Relaxed surfaces of Hf3ZnN (Cmcm)

Miller indices refer to the conventional cell with roughly a = 3.3 Å, b = 11.2 Å, c = 8.7 Å. A slab's termination, or an adsorbate's site, needn't be the most stable one. Unless it was free, the lattice is the bulk crystal's, which may come from another functional.

A (130) slab (24 Hf, 8 N and 8 Zn atoms), relaxed in r2SCAN:
40
Lattice="7.4967 0 0 0 8.7623 0 0 0 23.627" pbc="T T F"
Zn 2.056 6.572 7.535
Hf 7.388 4.781 7.908
Hf 4.8 6.572 7.892
Hf 7.388 8.362 7.908
N 5.285 0.009 8.067
N 5.285 4.372 8.067
Zn 0.933 2.191 8.422
Hf 3.154 0.448 8.457
Hf 3.154 3.933 8.457
Hf 5.652 2.191 8.563
Zn 7.491 6.572 9.918
Hf 2.794 6.572 10.217
Hf 5.317 4.802 10.349
Hf 5.317 8.342 10.349
N 3.109 0.016 10.631
N 3.109 4.365 10.631
Hf 0.94 0.442 10.783
Hf 0.94 3.939 10.783
Hf 3.613 2.191 10.977
Zn 6.328 2.191 11.174
Zn 5.172 6.572 12.453
Hf 0.39 6.572 12.65
Hf 3.063 4.823 12.844
Hf 3.063 8.32 12.844
N 0.894 4.397 12.996
N 0.894 8.746 12.996
Hf 6.183 0.421 13.278
Hf 6.183 3.96 13.278
Hf 1.209 2.191 13.41
Zn 4.009 2.191 13.709
Hf 5.849 6.572 15.064
Hf 0.85 4.829 15.17
Zn 3.071 6.572 15.205
Hf 0.85 8.314 15.17
N 6.216 4.39 15.56
N 6.216 8.753 15.56
Hf 4.112 0.4 15.719
Hf 6.7 2.191 15.735
Hf 4.112 3.981 15.719
Zn 1.948 2.191 16.092

A (130) slab with H added as an adsorbate (1 H, 24 Hf, 8 N and 8 Zn atoms), relaxed in r2SCAN with the first 20 atoms held:
41
Lattice="7.4967 0 0 0 8.7623 0 0 0 23.627" pbc="T T F"
Zn 2.056 6.572 6.285
Hf 4.8 6.572 6.642
Hf 7.388 4.781 6.658
Hf 7.388 8.362 6.658
N 5.285 0.009 6.817
N 5.285 4.372 6.817
Hf 3.154 0.448 7.207
Zn 0.933 2.191 7.172
Hf 3.154 3.933 7.207
Hf 5.652 2.191 7.313
Zn 7.491 6.572 8.668
Hf 2.794 6.572 8.967
Hf 5.317 4.802 9.099
Hf 5.317 8.342 9.099
N 3.109 0.016 9.381
N 3.109 4.365 9.381
Hf 0.94 0.442 9.533
Hf 0.94 3.939 9.533
Hf 3.613 2.191 9.727
Zn 6.328 2.191 9.924
Zn 5.171 6.572 11.226
Hf 0.39 6.572 11.397
Hf 3.065 4.816 11.59
Hf 3.065 8.327 11.59
N 0.9 4.4 11.759
N 0.9 8.743 11.759
Hf 6.192 0.417 12.037
Hf 6.192 3.964 12.037
Hf 1.219 2.191 12.151
Zn 4.012 2.191 12.457
Hf 5.885 6.572 13.839
Hf 0.851 4.851 13.93
Zn 3.114 6.572 13.934
Hf 0.851 8.292 13.93
N 6.201 0.018 14.306
N 6.201 4.363 14.306
Hf 4.1 0.386 14.462
Hf 6.704 2.191 14.483
Hf 4.1 3.995 14.462
Zn 1.962 2.191 14.815
H 0.175 6.572 14.899

A (130) slab with H added as an adsorbate (1 H, 24 Hf, 8 N and 8 Zn atoms), relaxed in r2SCAN with the first 20 atoms held:
41
Lattice="7.4967 0 0 0 8.7623 0 0 0 23.627" pbc="T T F"
Zn 2.056 6.572 6.285
Hf 4.8 6.572 6.642
Hf 7.388 4.781 6.658
Hf 7.388 8.362 6.658
N 5.285 0.009 6.817
N 5.285 4.372 6.817
Hf 3.154 0.448 7.207
Zn 0.933 2.191 7.172
Hf 3.154 3.933 7.207
Hf 5.652 2.191 7.313
Zn 7.491 6.572 8.668
Hf 2.794 6.572 8.967
Hf 5.317 4.802 9.099
Hf 5.317 8.342 9.099
N 3.109 0.016 9.381
N 3.109 4.365 9.381
Hf 0.94 0.442 9.533
Hf 0.94 3.939 9.533
Hf 3.613 2.191 9.727
Zn 6.328 2.191 9.924
Zn 5.178 6.572 11.213
Hf 0.398 6.572 11.395
Hf 3.068 4.823 11.598
Hf 3.068 8.32 11.598
N 0.897 4.401 11.752
N 0.897 8.743 11.752
Hf 6.184 0.413 12.029
Hf 6.184 3.969 12.029
Hf 1.215 2.191 12.143
Zn 4.01 2.191 12.436
Hf 5.831 6.572 13.84
Hf 0.86 4.82 13.924
Hf 0.86 8.323 13.924
Zn 3.071 6.572 13.979
N 6.233 4.398 14.303
N 6.233 8.745 14.303
Hf 4.127 0.445 14.484
Hf 6.708 2.191 14.475
Hf 4.127 3.936 14.484
Zn 1.931 2.191 14.767
H 4.908 2.191 15.463

A (130) slab with OH added as an adsorbate (1 H, 24 Hf, 8 N, 1 O and 8 Zn atoms), relaxed in r2SCAN with the first 20 atoms held:
42
Lattice="7.4967 0 0 0 8.7623 0 0 0 23.627" pbc="T T F"
Zn 2.056 6.572 6.285
Hf 4.8 6.572 6.642
Hf 7.388 4.781 6.658
Hf 7.388 8.362 6.658
N 5.285 0.009 6.817
N 5.285 4.372 6.817
Hf 3.154 0.448 7.207
Zn 0.933 2.191 7.172
Hf 3.154 3.933 7.207
Hf 5.652 2.191 7.313
Zn 7.491 6.572 8.668
Hf 2.794 6.572 8.967
Hf 5.317 4.802 9.099
Hf 5.317 8.342 9.099
N 3.109 0.016 9.381
N 3.109 4.365 9.381
Hf 0.94 0.442 9.533
Hf 0.94 3.939 9.533
Hf 3.613 2.191 9.727
Zn 6.328 2.191 9.924
Zn 5.168 6.572 11.251
Hf 0.392 6.572 11.425
Hf 3.063 4.808 11.586
Hf 3.063 8.336 11.586
N 0.906 4.397 11.767
N 0.906 8.747 11.767
Hf 6.201 0.417 12.037
Hf 6.201 3.964 12.037
Hf 1.226 2.191 12.161
Zn 4.022 2.191 12.439
Zn 3.171 6.572 13.844
Hf 5.911 6.572 13.863
Hf 0.876 4.837 13.954
Hf 0.876 8.308 13.954
N 6.196 0.049 14.296
N 6.196 4.333 14.295
Hf 4.106 0.4 14.448
Hf 4.106 3.981 14.447
Hf 6.718 2.191 14.491
Zn 1.967 2.191 14.838
O 0.213 6.572 15.216
H 0.147 6.574 16.177

A (130) slab with OH added as an adsorbate (1 H, 24 Hf, 8 N, 1 O and 8 Zn atoms), relaxed in r2SCAN with the first 20 atoms held:
42
Lattice="7.4967 0 0 0 8.7623 0 0 0 23.627" pbc="T T F"
Zn 2.056 6.572 6.285
Hf 4.8 6.572 6.642
Hf 7.388 4.781 6.658
Hf 7.388 8.362 6.658
N 5.285 0.009 6.817
N 5.285 4.372 6.817
Hf 3.154 0.448 7.207
Zn 0.933 2.191 7.172
Hf 3.154 3.933 7.207
Hf 5.652 2.191 7.313
Zn 7.491 6.572 8.668
Hf 2.794 6.572 8.967
Hf 5.317 4.802 9.099
Hf 5.317 8.342 9.099
N 3.109 0.016 9.381
N 3.109 4.365 9.381
Hf 0.94 0.442 9.533
Hf 0.94 3.939 9.533
Hf 3.613 2.191 9.727
Zn 6.328 2.191 9.924
Zn 5.177 6.572 11.208
Hf 0.396 6.572 11.394
Hf 3.068 4.825 11.598
Hf 3.068 8.319 11.597
N 0.894 4.402 11.746
N 0.895 8.742 11.746
Hf 6.178 0.413 12.025
Hf 6.178 3.968 12.025
Hf 1.209 2.191 12.127
Zn 4.004 2.191 12.472
Hf 5.84 6.572 13.822
Hf 0.865 4.806 13.92
Hf 0.865 8.338 13.92
Zn 3.076 6.572 14.005
N 6.235 4.409 14.293
N 6.236 8.735 14.292
Hf 4.121 0.418 14.506
Hf 6.712 2.191 14.473
Hf 4.121 3.963 14.506
Zn 1.885 2.19 14.752
O 4.946 2.19 15.786
H 4.862 2.191 16.745

A (130) slab (18 Hf, 6 N and 6 Zn atoms), relaxed in RPBE:
30
Lattice="7.5891 0 0 0 8.8956 0 0 0 21.2144" pbc="T T F"
Zn 2.141 6.672 7.405
Hf 7.496 4.8 7.859
Hf 7.496 8.544 7.859
Hf 4.977 6.672 7.975
N 5.409 0.034 8.134
N 5.409 4.414 8.134
Zn 1.051 2.224 8.209
Hf 3.294 0.46 8.483
Hf 3.294 3.988 8.483
Hf 5.845 2.224 8.735
Zn 7.555 6.672 9.805
Hf 2.748 6.672 10.161
Hf 5.399 4.927 10.516
Hf 5.399 8.416 10.516
N 3.16 0 10.607
N 3.16 4.448 10.607
Hf 0.92 0.479 10.699
Hf 0.92 3.969 10.699
Hf 3.571 2.224 11.054
Zn 6.354 2.224 11.41
Hf 0.475 6.672 12.48
Hf 3.025 4.907 12.732
Hf 3.025 8.436 12.732
Zn 5.268 6.672 13.005
N 0.91 4.482 13.08
N 0.91 8.862 13.08
Hf 1.342 2.224 13.239
Hf 6.412 0.352 13.355
Hf 6.412 4.096 13.355
Zn 4.178 2.224 13.809

A (130) slab with H added as an adsorbate (1 H, 18 Hf, 6 N and 6 Zn atoms), relaxed in RPBE with the first 16 atoms held:
31
Lattice="7.5891 0 0 0 8.8956 0 0 0 21.2144" pbc="T T F"
Zn 2.141 6.672 6.155
Hf 7.496 4.8 6.609
Hf 7.496 8.544 6.609
Hf 4.977 6.672 6.725
N 5.409 0.034 6.884
N 5.409 4.414 6.884
Zn 1.051 2.224 6.959
Hf 3.294 0.46 7.233
Hf 3.294 3.988 7.233
Hf 5.845 2.224 7.485
Zn 7.555 6.672 8.555
Hf 2.748 6.672 8.911
Hf 5.399 4.927 9.266
Hf 5.399 8.416 9.266
N 3.16 0 9.357
N 3.16 4.448 9.357
Hf 0.925 0.479 9.451
Hf 0.925 3.969 9.451
Hf 3.574 2.224 9.795
Zn 6.348 2.224 10.16
Hf 0.52 6.672 11.267
Hf 3.022 4.929 11.491
Hf 3.022 8.414 11.491
Zn 5.319 6.672 11.703
N 0.892 0.004 11.823
N 0.892 4.445 11.823
Hf 1.348 2.224 11.984
Hf 6.397 0.342 12.098
Hf 6.396 4.105 12.099
H 2.285 6.672 12.398
Zn 4.191 2.223 12.533

A (130) slab with H added as an adsorbate (1 H, 18 Hf, 6 N and 6 Zn atoms), relaxed in RPBE with the first 16 atoms held:
31
Lattice="7.5891 0 0 0 8.8956 0 0 0 21.2144" pbc="T T F"
Zn 2.141 6.672 6.155
Hf 7.496 4.8 6.609
Hf 7.496 8.544 6.609
Hf 4.977 6.672 6.725
N 5.409 0.034 6.884
N 5.409 4.414 6.884
Zn 1.051 2.224 6.959
Hf 3.294 0.46 7.233
Hf 3.294 3.988 7.233
Hf 5.845 2.224 7.485
Zn 7.555 6.672 8.555
Hf 2.748 6.672 8.911
Hf 5.399 4.927 9.266
Hf 5.399 8.416 9.266
N 3.16 0 9.357
N 3.16 4.448 9.357
Hf 0.922 0.473 9.443
Hf 0.922 3.975 9.443
Hf 3.584 2.224 9.797
Zn 6.363 2.224 10.129
Hf 0.446 6.671 11.251
Hf 3.027 4.891 11.49
Hf 3.027 8.452 11.49
N 0.91 4.49 11.823
Zn 5.263 6.672 11.759
N 0.91 8.853 11.824
Hf 1.334 2.224 11.973
Hf 6.41 0.408 12.125
Hf 6.41 4.04 12.125
Zn 4.133 2.222 12.511
H 7.188 2.224 13.084

A (130) slab with OH added as an adsorbate (1 H, 18 Hf, 6 N, 1 O and 6 Zn atoms), relaxed in RPBE with the first 16 atoms held:
32
Lattice="7.5891 0 0 0 8.8956 0 0 0 21.2144" pbc="T T F"
Zn 2.141 6.672 6.155
Hf 7.496 4.8 6.609
Hf 7.496 8.544 6.609
Hf 4.977 6.672 6.725
N 5.409 0.034 6.884
N 5.409 4.414 6.884
Zn 1.051 2.224 6.959
Hf 3.294 0.46 7.233
Hf 3.294 3.988 7.233
Hf 5.845 2.224 7.485
Zn 7.555 6.672 8.555
Hf 2.748 6.672 8.911
Hf 5.399 4.927 9.266
Hf 5.399 8.416 9.266
N 3.16 0 9.357
N 3.16 4.448 9.357
Hf 0.932 0.478 9.445
Hf 0.932 3.97 9.445
Hf 3.578 2.224 9.792
Zn 6.354 2.224 10.143
Hf 0.547 6.672 11.283
Hf 3.04 4.908 11.506
Hf 3.04 8.436 11.506
Zn 5.382 6.672 11.634
N 0.89 0.044 11.795
N 0.89 4.404 11.795
Hf 1.364 2.224 11.981
Hf 6.403 0.356 12.079
Hf 6.403 4.092 12.079
Zn 4.194 2.224 12.54
O 2.304 6.671 12.756
H 2.157 6.672 13.716

A (130) slab with OH added as an adsorbate (1 H, 18 Hf, 6 N, 1 O and 6 Zn atoms), relaxed in RPBE with the first 16 atoms held:
32
Lattice="7.5891 0 0 0 8.8956 0 0 0 21.2144" pbc="T T F"
Zn 2.141 6.672 6.155
Hf 7.496 4.8 6.609
Hf 7.496 8.544 6.609
Hf 4.977 6.672 6.725
N 5.409 0.034 6.884
N 5.409 4.414 6.884
Zn 1.051 2.224 6.959
Hf 3.294 0.46 7.233
Hf 3.294 3.988 7.233
Hf 5.845 2.224 7.485
Zn 7.555 6.672 8.555
Hf 2.748 6.672 8.911
Hf 5.399 4.927 9.266
Hf 5.399 8.416 9.266
N 3.16 0 9.357
N 3.16 4.448 9.357
Hf 0.929 0.479 9.439
Hf 0.913 3.962 9.449
Hf 3.562 2.229 9.782
Zn 6.345 2.174 10.203
Hf 0.487 6.669 11.241
Hf 3.026 4.9 11.482
Hf 3.025 8.446 11.479
Zn 5.272 6.684 11.679
N 0.911 4.485 11.836
N 0.932 8.859 11.818
Hf 1.347 2.227 11.97
Hf 6.409 4.102 12.086
Hf 6.47 0.335 12.436
Zn 4.164 2.248 12.508
O 6.549 0.155 14.376
H 6.108 0.34 15.212

A (130) slab with N added as an adsorbate (18 Hf, 7 N and 6 Zn atoms), relaxed in RPBE with the first 16 atoms held:
31
Lattice="7.5891 0 0 0 8.8956 0 0 0 21.2144" pbc="T T F"
Zn 2.141 6.672 6.155
Hf 7.496 4.8 6.609
Hf 7.496 8.544 6.609
Hf 4.977 6.672 6.725
N 5.409 0.034 6.884
N 5.409 4.414 6.884
Zn 1.051 2.224 6.959
Hf 3.294 0.46 7.233
Hf 3.294 3.988 7.233
Hf 5.845 2.224 7.485
Zn 7.555 6.672 8.555
Hf 2.748 6.672 8.911
Hf 5.399 4.927 9.266
Hf 5.399 8.416 9.266
N 3.16 0 9.357
N 3.16 4.448 9.357
Hf 0.933 0.48 9.452
Hf 0.933 3.968 9.452
Hf 3.609 2.224 9.759
Zn 6.378 2.224 10.111
Hf 0.47 6.672 11.219
Hf 3.023 4.892 11.495
Hf 3.023 8.451 11.495
Zn 5.224 6.672 11.733
N 0.911 4.514 11.819
N 0.911 8.83 11.819
Hf 1.2 2.224 12.059
Hf 6.439 0.314 12.203
Hf 6.439 4.134 12.203
Zn 3.992 2.224 12.544
N 6.806 2.224 12.899

A (130) slab with N added as an adsorbate (18 Hf, 7 N and 6 Zn atoms), relaxed in RPBE with the first 16 atoms held:
31
Lattice="7.5891 0 0 0 8.8956 0 0 0 21.2144" pbc="T T F"
Zn 2.141 6.672 6.155
Hf 7.496 4.8 6.609
Hf 7.496 8.544 6.609
Hf 4.977 6.672 6.725
N 5.409 0.034 6.884
N 5.409 4.414 6.884
Zn 1.051 2.224 6.959
Hf 3.294 0.46 7.233
Hf 3.294 3.988 7.233
Hf 5.845 2.224 7.485
Zn 7.555 6.672 8.555
Hf 2.748 6.672 8.911
Hf 5.399 4.927 9.266
Hf 5.399 8.416 9.266
N 3.16 0 9.357
N 3.16 4.448 9.357
Hf 0.885 0.51 9.414
Hf 0.885 3.937 9.414
Hf 3.57 2.224 9.748
Zn 6.32 2.224 10.167
Hf 0.547 6.672 11.289
N 2.611 6.672 11.392
Hf 3.037 4.717 11.495
Hf 3.037 8.626 11.495
Zn 5.331 6.672 11.696
N 0.864 0.022 11.802
N 0.863 4.425 11.802
Hf 1.252 2.224 11.984
Hf 6.36 0.344 12.106
Hf 6.36 4.104 12.106
Zn 4.189 2.224 12.622
